Relaxed structures from a DFT study of the gas-phase ligand exchange WOCl4 + AlH3 → WH(O)Cl3 + AlH2Cl

They can include metastable forms and fragments. Learned potentials proposed many of the starting structures.

A free molecule (4 Cl, 1 O and 1 W atoms, singlet), relaxed in ωB97X-D3(BJ):
6
pbc="F F F"
W -0.021 -0.019 0.089
Cl 2.247 -0.243 0.003
Cl -2.037 0.425 -0.882
Cl 0.336 2.234 0.056
Cl -0.126 -2.052 -0.939
O -0.399 -0.346 1.672

A free molecule (3 Cl, 1 H, 1 O and 1 W atoms, singlet), relaxed in ωB97X-D3(BJ):
6
pbc="F F F"
W 0.055 0.103 0.097
Cl -2.152 0.579 -0.126
Cl 1.735 -1.377 -0.263
Cl 0.672 1.449 -1.636
H -0.695 -1.402 0.291
O 0.384 0.649 1.637

The products' complex (1 Al, 4 Cl, 3 H, 1 O and 1 W atoms, singlet), relaxed in ωB97X-D3(BJ):
10
pbc="F F F"
W -1.135 0.679 0.154
Cl 0.127 1.916 1.589
Cl -2.6 -0.437 1.398
Cl 3.194 -0.418 0.733
Cl 0.748 0.937 -1.445
O -2.064 1.726 -0.774
Al 1.429 -0.894 -0.295
H 1.3 -2.171 -1.193
H 0.165 -0.701 0.756
H -1.165 -0.636 -0.923

An intermediate (1 Al, 4 Cl, 3 H, 1 O and 1 W atoms, singlet), relaxed in ωB97X-D3(BJ):
10
pbc="F F F"
W -0.19 0.441 1.174
Cl 1.976 -0.245 1.325
Cl -2.176 0.969 0.196
Cl 0.342 2.591 1.515
Cl -0.578 -1.803 0.177
O -0.75 -0.1 2.657
Al 0.245 -0.706 -1.663
H -0.938 -0.517 -2.687
H 1.675 -1.291 -1.977
H 0.393 0.661 -0.718

The reactants' complex (1 Al, 4 Cl, 3 H, 1 O and 1 W atoms, singlet), relaxed in ωB97X-D3(BJ):
10
pbc="F F F"
W -0.411 0.675 -0.634
Cl 1.729 0.997 -1.354
Cl -2.398 -0.249 -0.005
Cl -1.197 2.722 -1.147
Cl -0.762 -0.366 -2.671
O 0.099 0.817 1.057
Al 0.726 -0.893 1.396
H -0.292 -1.726 2.258
H 0.21 -1.033 -0.313
H 2.297 -0.944 1.413
